Relaxed surfaces of Sc3Zr2N4 (R-3m)

Miller indices refer to the conventional cell with roughly a = 3.2 Å, c = 39.7 Å. A slab's termination, or an adsorbate's site, needn't be the most stable one. Unless it was free, the lattice is the bulk crystal's, which may come from another functional.

A (0001) slab with H added as an adsorbate (1 H, 12 N, 9 Sc and 6 Zr atoms), relaxed in RPBE with the first 18 atoms held:
28
Lattice="0 5.6227 0 -4.8694 2.8114 0 0 0 25.3967" pbc="T T F"
Sc 0 0 6.243
Sc -1.623 2.811 6.243
Sc -3.246 5.623 6.243
N -3.246 1.874 7.446
N 0 1.874 7.446
N -1.623 4.686 7.446
Zr -1.623 0.937 8.785
Zr -3.246 3.748 8.785
Zr 0 3.748 8.785
N 0 0 10.142
N -1.623 2.811 10.142
N -3.246 5.623 10.142
Sc -3.246 1.874 11.448
Sc 0 1.874 11.448
Sc -1.623 4.686 11.448
N -1.623 0.937 12.754
N -3.246 3.748 12.754
N 0 3.748 12.754
Zr 0 0 14.104
Zr -1.623 2.811 14.113
Zr -3.246 5.623 14.113
N -3.255 1.879 15.454
N 0 1.864 15.454
N -1.615 4.691 15.454
Sc -1.589 0.918 16.651
Sc -3.281 3.729 16.65
Sc 0 3.788 16.65
H -0.002 0.001 17.666

A (0001) slab with H added as an adsorbate (1 H, 12 N, 9 Sc and 6 Zr atoms), relaxed in RPBE with the first 18 atoms held:
28
Lattice="0 5.6227 0 -4.8694 2.8114 0 0 0 25.3967" pbc="T T F"
Sc 0 0 6.243
Sc -1.623 2.811 6.243
Sc -3.246 5.623 6.243
N -3.246 1.874 7.446
N 0 1.874 7.446
N -1.623 4.686 7.446
Zr -1.623 0.937 8.785
Zr -3.246 3.748 8.785
Zr 0 3.748 8.785
N 0 0 10.142
N -1.623 2.811 10.142
N -3.246 5.623 10.142
Sc -3.246 1.874 11.448
Sc 0 1.874 11.448
Sc -1.623 4.686 11.448
N -1.623 0.937 12.754
N -3.246 3.748 12.754
N 0 3.748 12.754
Zr -0.021 0.012 14.116
Zr -1.602 2.824 14.116
Zr -3.246 5.598 14.116
N -3.246 1.874 15.373
N 0 1.874 15.469
N -1.623 4.686 15.469
Sc -1.685 0.973 16.674
Sc -3.246 3.677 16.674
Sc -4.807 6.596 16.674
H -3.246 1.874 17.859

A (0001) slab with OH added as an adsorbate (1 H, 12 N, 1 O, 9 Sc and 6 Zr atoms), relaxed in RPBE with the first 18 atoms held:
29
Lattice="0 5.6227 0 -4.8694 2.8114 0 0 0 25.3967" pbc="T T F"
Sc 0 0 6.243
Sc -1.623 2.811 6.243
Sc -3.246 5.623 6.243
N -3.246 1.874 7.446
N 0 1.874 7.446
N -1.623 4.686 7.446
Zr -1.623 0.937 8.785
Zr -3.246 3.748 8.785
Zr 0 3.748 8.785
N 0 0 10.142
N -1.623 2.811 10.142
N -3.246 5.623 10.142
Sc -3.246 1.874 11.448
Sc 0 1.874 11.448
Sc -1.623 4.686 11.448
N -1.623 0.937 12.754
N -3.246 3.748 12.754
N 0 3.748 12.754
Zr 0 0 14.094
Zr -1.623 2.811 14.114
Zr -3.246 5.623 14.114
N -3.263 1.884 15.459
N 0 1.855 15.459
N -1.606 4.695 15.459
Sc -1.58 0.913 16.662
Sc -3.289 3.724 16.662
Sc 0 3.798 16.662
O 0 0 17.918
H 0 0 18.887

A (0001) slab with OH added as an adsorbate (1 H, 12 N, 1 O, 9 Sc and 6 Zr atoms), relaxed in RPBE with the first 18 atoms held:
29
Lattice="0 5.6227 0 -4.8694 2.8114 0 0 0 25.3967" pbc="T T F"
Sc 0 0 6.243
Sc -1.623 2.811 6.243
Sc -3.246 5.623 6.243
N -3.246 1.874 7.446
N 0 1.874 7.446
N -1.623 4.686 7.446
Zr -1.623 0.937 8.785
Zr -3.246 3.748 8.785
Zr 0 3.748 8.785
N 0 0 10.142
N -1.623 2.811 10.142
N -3.246 5.623 10.142
Sc -3.246 1.874 11.448
Sc 0 1.874 11.448
Sc -1.623 4.686 11.448
N -1.623 0.937 12.754
N -3.246 3.748 12.754
N 0 3.748 12.754
Zr -0.021 0.012 14.12
Zr -1.602 2.824 14.12
Zr -3.246 5.598 14.12
N -3.246 1.874 15.382
N 0 1.875 15.47
N -1.623 4.686 15.47
Sc -1.678 0.969 16.664
Sc -3.246 3.684 16.664
Sc -4.815 6.592 16.664
O -3.246 1.875 17.996
H -3.246 1.876 18.966

A (1 0 -1 10) slab (20 N, 15 Sc and 10 Zr atoms), relaxed in r2SCAN:
45
Lattice="3.2185 0 0 0 16.1566 0 0 0 24.2765" pbc="T T F"
Sc 0 6.727 7.482
N 1.609 8.135 7.496
N 1.609 1.549 7.559
Sc 0 3.037 7.607
N 1.609 11.374 7.603
Zr 0 9.779 7.713
Sc 0 12.923 7.719
N 1.609 14.553 7.656
Zr 0 16.094 7.731
N 0 3.247 9.793
Sc 1.609 4.739 9.833
Sc 1.609 8.167 9.794
N 0 16.112 9.842
Zr 1.609 1.642 9.876
N 0 9.694 9.875
Zr 1.609 11.301 9.912
N 0 12.943 9.877
Sc 1.609 14.504 9.946
Sc 0 0 12.138
N 1.609 1.588 12.142
Zr 0 3.241 12.08
N 1.609 4.87 12.053
Sc 0 9.784 12.071
N 1.609 14.569 12.134
Sc 0 6.373 12.205
N 1.609 11.287 12.224
Zr 0 12.916 12.196
Sc 1.609 1.653 14.33
N 0 0.044 14.434
N 0 3.214 14.4
Zr 1.609 4.856 14.364
N 0 6.463 14.401
Sc 1.609 11.418 14.443
Zr 1.609 14.515 14.401
Sc 1.609 7.99 14.483
N 0 12.909 14.483
Zr 0 0.062 16.545
N 1.609 1.604 16.62
Sc 0 3.234 16.558
Zr 0 6.377 16.564
N 1.609 4.783 16.674
Sc 0 13.12 16.67
N 1.609 14.607 16.718
N 1.609 8.021 16.78
Sc 0 9.429 16.795

A (10-11) slab (16 N, 12 Sc and 8 Zr atoms), relaxed in r2SCAN with the first 20 atoms held:
36
Lattice="3.2185 0 0 -1.6093 13.2505 0 0 0 30.0335" pbc="T T F"
Zr 1.609 10.88 11.958
Zr 1.609 2.956 12.515
N 0 12.288 12.79
Sc 0 8.437 13.061
N 0 4.35 13.348
Sc 0 0.391 13.627
N 1.609 9.682 13.905
Sc 1.609 5.596 14.192
N 1.609 1.744 14.463
Zr 0 11.076 14.738
Zr 0 3.152 15.295
N 1.609 12.484 15.571
Sc 1.609 8.632 15.841
N 1.609 4.545 16.129
Sc 1.609 0.586 16.407
N 0 9.878 16.685
Sc 0 5.791 16.973
N 0 1.94 17.243
Zr 1.609 11.271 17.519
Zr 1.609 3.347 18.076
Sc 0 8.427 7.535
N 1.609 9.56 8.262
Zr 0 10.786 9.328
N 1.609 12.184 10.053
Sc 1.609 8.25 10.21
Sc 1.609 0.197 10.948
N 0 9.514 11.1
N 0 1.64 11.703
N 0 12.587 18.33
N 0 4.714 18.934
Sc 0 0.781 19.086
Sc 1.609 5.978 19.823
N 1.609 2.044 19.98
Zr 0 3.441 20.705
N 1.609 4.667 21.771
Sc 0 5.801 22.498

A (11-29) slab (28 N, 21 Sc and 14 Zr atoms), relaxed in r2SCAN with the first 23 atoms held:
63
Lattice="5.5747 0 0 -0.9291 14.0719 0 0 0 25.3942" pbc="T T F"
Sc 4.646 11.863 10.779
N 1.858 7.583 10.929
Sc 4.646 3.183 11.035
N 0.929 13.076 11.222
Zr 3.716 8.834 11.386
Zr 3.716 0.269 11.684
N 0 10.098 11.848
Sc 2.787 5.92 12.035
N 0 1.52 12.141
Sc 1.858 11.311 12.291
N 4.646 7.031 12.441
Sc 1.858 2.631 12.547
N 3.716 12.524 12.734
Zr 0.929 8.282 12.898
Zr 0 13.788 13.196
N 2.787 9.546 13.359
Sc 0 5.368 13.546
N 2.787 0.967 13.652
Sc 4.646 10.759 13.802
N 1.858 6.479 13.952
Sc 4.646 2.079 14.058
N 0.929 11.972 14.245
Zr 3.716 7.73 14.409
Sc 0.224 7.611 7.534
N 3.019 3.194 7.836
Sc 4.687 4.179 7.946
Sc -0.713 12.896 7.9
N 1.908 8.628 8.053
N 1.854 0.009 8.365
Zr 3.65 9.893 8.418
Zr 3.529 1.367 8.656
N -0.035 11.229 8.878
Sc 2.851 6.998 9.002
N -0.049 2.669 9.179
Sc 1.844 12.428 9.33
Sc 1.828 3.735 9.393
N 4.678 8.177 9.354
N 3.733 13.635 9.625
Zr 0.906 9.439 9.836
Zr 0.871 0.823 10.12
N 2.808 10.618 10.28
Sc 0.012 6.477 10.48
N 2.768 2.053 10.572
Zr 2.794 13.25 14.656
N 0.014 8.997 14.895
Sc 2.828 4.774 15.097
N -0.006 0.428 15.169
Sc 1.891 10.171 15.308
Sc 1.847 1.488 15.613
N 4.646 5.908 15.579
N 3.669 11.408 15.832
Zr 0.904 7.207 16.04
Zr 0.009 12.658 16.181
N 2.838 8.359 16.366
Sc 0.237 4.266 16.672
N 1.874 13.864 16.667
N 1.889 5.437 16.832
Sc 4.81 9.638 16.829
Sc 4.589 0.982 17.036
N 0.98 11.014 17.136
Zr 3.671 6.769 17.345
Zr 2.623 12.117 17.551
N -0.227 7.846 17.685

A (11-26) slab (28 N, 21 Sc and 14 Zr atoms), relaxed in r2SCAN with the first 24 atoms held:
63
Lattice="5.5747 0 0 1.8582 13.6041 0 0 0 25.6396" pbc="T T F"
N 1.858 0.493 10.933
Sc 2.787 7.456 10.972
Zr 3.716 1.801 11.251
N 4.646 8.606 11.252
N 5.575 3.095 11.566
Zr 6.504 9.9 11.567
Sc 1.858 4.245 11.846
N 2.787 11.207 11.885
Sc 4.646 12.462 12.191
N 4.646 0.112 12.496
Sc 5.575 7.075 12.535
Zr 0.929 1.42 12.815
N 1.858 8.225 12.815
N 2.787 2.714 13.13
Zr 3.716 9.519 13.13
Sc 4.646 3.864 13.41
N 5.575 10.826 13.449
Sc 1.858 12.081 13.754
Sc 2.787 6.694 14.099
N 3.716 13.336 14.06
Zr 3.716 1.039 14.378
N 4.646 7.844 14.379
N 5.575 2.333 14.693
Zr 6.504 9.138 14.694
Sc 2.107 13.533 7.642
Sc 3.03 8.203 7.907
N 1.894 1.169 7.963
Zr 3.647 2.471 8.234
N 4.696 9.323 8.275
N 5.457 3.781 8.542
Zr 6.436 10.634 8.519
Sc 1.556 4.96 8.575
N 2.754 12.006 8.813
Sc 4.624 13.231 9.123
N 4.644 0.888 9.275
Sc 5.638 7.827 9.421
Zr 0.898 2.182 9.642
N 1.897 9.014 9.62
N 2.746 3.489 9.913
Zr 3.689 10.324 9.962
Sc 4.57 4.66 10.219
N 5.594 11.554 10.275
Sc 1.854 12.856 10.669
Sc 1.861 3.486 15.016
N 2.808 10.45 15.039
Sc 4.684 11.674 15.345
Sc 5.611 6.275 15.701
N 6.48 12.959 15.733
Zr 0.894 0.627 15.993
N 1.858 7.449 16.059
N 2.748 1.918 16.315
Zr 3.701 8.785 16.366
Sc 4.574 3.113 16.553
N 5.633 9.968 16.572
Sc 2.056 11.276 16.875
N 3.789 12.663 17.053
Sc 3.009 5.953 17.343
Zr 3.62 0.287 17.379
N 4.677 7.114 17.357
N 5.502 1.632 17.689
Zr 6.465 8.497 17.72
N 2.571 9.597 17.94
Sc 1.589 2.746 18.054
